Relaxed surfaces of Nb5Se4 (I4/m)

Miller indices refer to the conventional cell with roughly a = 9.9 Å, c = 3.5 Å. A slab's termination, or an adsorbate's site, needn't be the most stable one. Unless it was free, the lattice is the bulk crystal's, which may come from another functional.

A (001) slab (25 Nb and 20 Se atoms), relaxed in r2SCAN:
45
Lattice="9.9433 0 0 0 9.9433 0 0 0 21.6787" pbc="T T F"
Se 2.549 0.783 7.238
Se 9.16 2.549 7.238
Se 0.783 7.394 7.238
Se 7.394 9.16 7.238
Nb 0 0 7.493
Nb 3.741 3.225 7.526
Nb 6.718 3.741 7.526
Nb 3.225 6.202 7.526
Nb 6.202 6.718 7.526
Se 5.475 2.102 9.088
Se 2.102 4.469 9.088
Se 7.841 5.475 9.088
Se 4.469 7.841 9.088
Nb 7.962 1.138 9.167
Nb 1.138 1.982 9.167
Nb 4.972 4.972 9.196
Nb 8.806 7.962 9.167
Nb 1.982 8.806 9.167
Nb 0 0 10.839
Se 2.795 0.685 10.839
Se 9.258 2.795 10.839
Nb 3.639 3.083 10.839
Nb 6.861 3.639 10.839
Nb 3.083 6.304 10.839
Nb 6.304 6.861 10.839
Se 0.685 7.149 10.839
Se 7.149 9.258 10.839
Nb 7.962 1.138 12.512
Nb 1.138 1.982 12.512
Nb 4.972 4.972 12.483
Nb 8.806 7.962 12.512
Nb 1.982 8.806 12.512
Se 5.475 2.102 12.59
Se 2.102 4.469 12.59
Se 7.841 5.475 12.59
Se 4.469 7.841 12.59
Nb 0 0 14.186
Nb 3.741 3.225 14.153
Nb 6.718 3.741 14.153
Nb 3.225 6.202 14.153
Nb 6.202 6.718 14.153
Se 2.549 0.783 14.441
Se 9.16 2.549 14.441
Se 0.783 7.394 14.441
Se 7.394 9.16 14.441

A (001) slab with H added as an adsorbate (1 H, 25 Nb and 20 Se atoms), relaxed in r2SCAN with the first 27 atoms held:
46
Lattice="9.9433 0 0 0 9.9433 0 0 0 21.6787" pbc="T T F"
Se 2.549 0.783 5.988
Se 9.16 2.549 5.988
Se 0.783 7.394 5.988
Se 7.394 9.16 5.988
Nb 0 0 6.243
Nb 3.741 3.225 6.276
Nb 6.718 3.741 6.276
Nb 3.225 6.202 6.276
Nb 6.202 6.718 6.276
Se 5.475 2.102 7.838
Se 2.102 4.469 7.838
Se 7.841 5.475 7.838
Se 4.469 7.841 7.838
Nb 7.962 1.138 7.917
Nb 1.138 1.982 7.917
Nb 4.972 4.972 7.946
Nb 8.806 7.962 7.917
Nb 1.982 8.806 7.917
Nb 0 0 9.589
Se 2.795 0.685 9.589
Se 9.258 2.795 9.589
Nb 3.639 3.083 9.589
Nb 6.861 3.639 9.589
Nb 3.083 6.304 9.589
Nb 6.304 6.861 9.589
Se 0.685 7.149 9.589
Se 7.149 9.258 9.589
Nb 1.144 1.982 11.249
Nb 4.973 4.963 11.219
Nb 7.953 1.146 11.253
Se 5.473 2.068 11.311
Se 4.454 7.849 11.318
Nb 8.793 7.946 11.27
Nb 1.985 8.813 11.262
Se 2.109 4.465 11.37
Se 7.844 5.481 11.361
Nb 3.774 3.194 12.89
Nb 6.718 3.691 12.864
Nb 0.01 9.935 12.929
Nb 3.347 6.201 12.979
Nb 6.084 6.725 12.952
Se 2.555 0.784 13.182
Se 9.167 2.536 13.179
Se 0.791 7.409 13.189
Se 7.399 9.18 13.17
H 4.629 6.957 14.256

A (001) slab with H added as an adsorbate (1 H, 25 Nb and 20 Se atoms), relaxed in r2SCAN with the first 27 atoms held:
46
Lattice="9.9433 0 0 0 9.9433 0 0 0 21.6787" pbc="T T F"
Se 2.549 0.783 5.988
Se 9.16 2.549 5.988
Se 0.783 7.394 5.988
Se 7.394 9.16 5.988
Nb 0 0 6.243
Nb 3.741 3.225 6.276
Nb 6.718 3.741 6.276
Nb 3.225 6.202 6.276
Nb 6.202 6.718 6.276
Se 5.475 2.102 7.838
Se 2.102 4.469 7.838
Se 7.841 5.475 7.838
Se 4.469 7.841 7.838
Nb 7.962 1.138 7.917
Nb 1.138 1.982 7.917
Nb 4.972 4.972 7.946
Nb 8.806 7.962 7.917
Nb 1.982 8.806 7.917
Nb 0 0 9.589
Se 2.795 0.685 9.589
Se 9.258 2.795 9.589
Nb 3.639 3.083 9.589
Nb 6.861 3.639 9.589
Nb 3.083 6.304 9.589
Nb 6.304 6.861 9.589
Se 0.685 7.149 9.589
Se 7.149 9.258 9.589
Nb 4.972 4.972 11.206
Nb 7.958 1.14 11.257
Nb 1.14 1.985 11.257
Se 5.47 2.077 11.332
Se 2.077 4.474 11.332
Se 7.866 5.47 11.332
Se 4.474 7.866 11.332
Nb 8.803 7.958 11.257
Nb 1.985 8.803 11.257
Nb 0 0 12.933
Nb 3.706 3.211 12.87
Nb 6.733 3.706 12.87
Nb 3.211 6.237 12.87
Nb 6.237 6.733 12.87
Se 2.552 0.786 13.184
Se 9.157 2.552 13.184
Se 0.786 7.391 13.184
Se 7.391 9.157 13.184
H 4.972 4.972 13.297
